Relaxed point defects in Zr36Cd18N19 (P3m1)

Each is one defect in a periodic cell, named by the atoms that it adds and removes. Nearby atoms may have rearranged, and its site needn't be the most stable one. Unless it was free, the lattice is the bulk crystal's, which may come from another functional.

One N vacancy (Cd18N18Zr36), relaxed in r2SCAN:
72
Lattice="4.957 8.5857 0 4.957 -8.5857 0 0 0 -14.8967" pbc="T T T"
N 4.957 -2.862 -14.85
N 3.305 -5.724 -14.85
N 1.652 -2.862 -14.85
N 0 0 -14.85
N 3.304 0 -14.85
N 6.61 0 -14.85
N 1.652 2.862 -14.85
N 4.957 2.862 -14.849
N 3.305 5.724 -14.85
Zr 4.957 -6.678 -13.636
Zr 3.305 -3.816 -13.637
Zr 6.609 -3.816 -13.637
Zr 1.652 -0.954 -13.636
Zr 4.957 -0.954 -13.637
Zr 8.262 -0.954 -13.636
Zr 3.304 1.908 -13.636
Zr 6.61 1.908 -13.636
Zr 4.957 4.77 -13.636
Cd 4.957 -4.769 -11.126
Cd 3.306 -1.909 -11.126
Cd 6.608 -1.909 -11.126
Cd 1.654 0.955 -11.125
Cd 4.957 0.954 -11.126
Cd 8.26 0.955 -11.125
Cd 3.305 3.816 -11.126
Cd 6.609 3.816 -11.126
Cd 4.957 6.676 -11.125
Zr 4.957 -6.678 -8.615
Zr 3.305 -3.816 -8.616
Zr 6.609 -3.816 -8.616
Zr 1.652 -0.954 -8.615
Zr 4.957 -0.954 -8.616
Zr 8.262 -0.954 -8.615
Zr 3.305 1.908 -8.615
Zr 6.609 1.908 -8.615
Zr 4.957 4.77 -8.615
N 3.305 -5.724 -7.402
N 1.652 -2.862 -7.402
N 4.957 -2.862 -7.403
N 0 0 -7.401
N 3.305 0 -7.402
N 6.609 0 -7.402
N 1.652 2.862 -7.402
N 4.957 2.862 -7.402
N 3.305 5.724 -7.402
Zr 4.957 -4.77 -6.188
Zr 3.305 -1.908 -6.188
Zr 6.609 -1.908 -6.188
Zr 1.652 0.954 -6.188
Zr 4.957 0.954 -6.188
Zr 8.262 0.954 -6.188
Zr 3.305 3.816 -6.188
Zr 6.609 3.816 -6.188
Zr 4.957 6.678 -6.188
Cd 4.957 -6.677 -3.677
Cd 3.305 -3.816 -3.678
Cd 6.609 -3.816 -3.678
Cd 1.653 -0.954 -3.677
Cd 4.957 -0.954 -3.678
Cd 8.261 -0.954 -3.677
Cd 3.306 1.909 -3.678
Cd 6.608 1.909 -3.678
Cd 4.957 4.768 -3.678
Zr 4.957 -4.77 -1.167
Zr 3.305 -1.908 -1.167
Zr 6.609 -1.908 -1.167
Zr 1.652 0.954 -1.167
Zr 4.957 0.954 -1.167
Zr 8.262 0.954 -1.167
Zr 3.305 3.816 -1.167
Zr 6.609 3.816 -1.167
Zr 4.957 6.678 -1.167
